Computed properties of La2YH6F3 (R-3m)

This crystal was built from LaH2F (P6/mmm; itself a randomly generated crystal) by replacing 33.3% of the La by Y in an ordered pattern.

We optimised the atoms and lattice with plane-wave PBEsol in our DFT code, keeping the symmetry. We then ran the hybrid HSE06 (VASP) on the result. For comparison we relaxed it with the machine-learned potential SevenNet-l3i5.

The HSE06 k-mesh misses a band edge, which was reached by a step of 0.12 eV along the PBEsol bands.

Property | Method and value
Band gap (eV) | PBEsol gives 2.11, HSE06 gives 3.01
Formation energy (eV/atom) | PBEsol gives −1.664, SevenNet-l3i5 gives −1.695
Volume per atom (Å³) | PBEsol gives 15.92, SevenNet-l3i5 gives 15.79
Mean static permittivity | PBEsol gives 14.2

In PBEsol the valence edge is mainly H s and La f. The hybrid HSE06@PBE in the program GPAW has no result, as it didn't converge within the allowed steps.

At 0 K, PBEsol finds no imaginary vibration at the zone centre. Its PBEsol energy of mixing from LaH2F and YH2F in the P6/mmm structure is +5 meV/atom.

The crystal is trigonal (R-3m). Its primitive cell in fractional coordinates:
a, b, c = 6.057, 6.057, 6.057 Å; α, β, γ = 70.45°, 70.45°, 70.45°
H 0.1564 0.8333 0.5102
H 0.5102 0.1564 0.8333
H 0.8333 0.5102 0.1564
H 0.8333 0.1564 0.5102
H 0.1564 0.5102 0.8333
H 0.5102 0.8333 0.1564
F 0.9922 0.9922 0.9922
F 0.3333 0.3333 0.3333
F 0.6744 0.6744 0.6744
Y 0.8333 0.8333 0.8333
La 0.1633 0.1633 0.1633
La 0.5034 0.5034 0.5034

Computing times, on virtual CPUs of a shared Intel Xeon (Granite Rapids) server
Method | k-points | One run
PBEsol (our DFT code) | 5×5×5 | 48 s on 1 CPU
r2SCAN (our DFT code) | 5×5×5 | 28 s on 1 CPU
HSE06 (VASP) | 3×3×3 | not given
SevenNet-l3i5 | n/a | under 1 s on 1 CPU
One run is the wall time to compute the 12-atom cell from scratch, at fixed geometry with those k-points, plus any analysis of its bands, orbitals and charges, which differs between methods.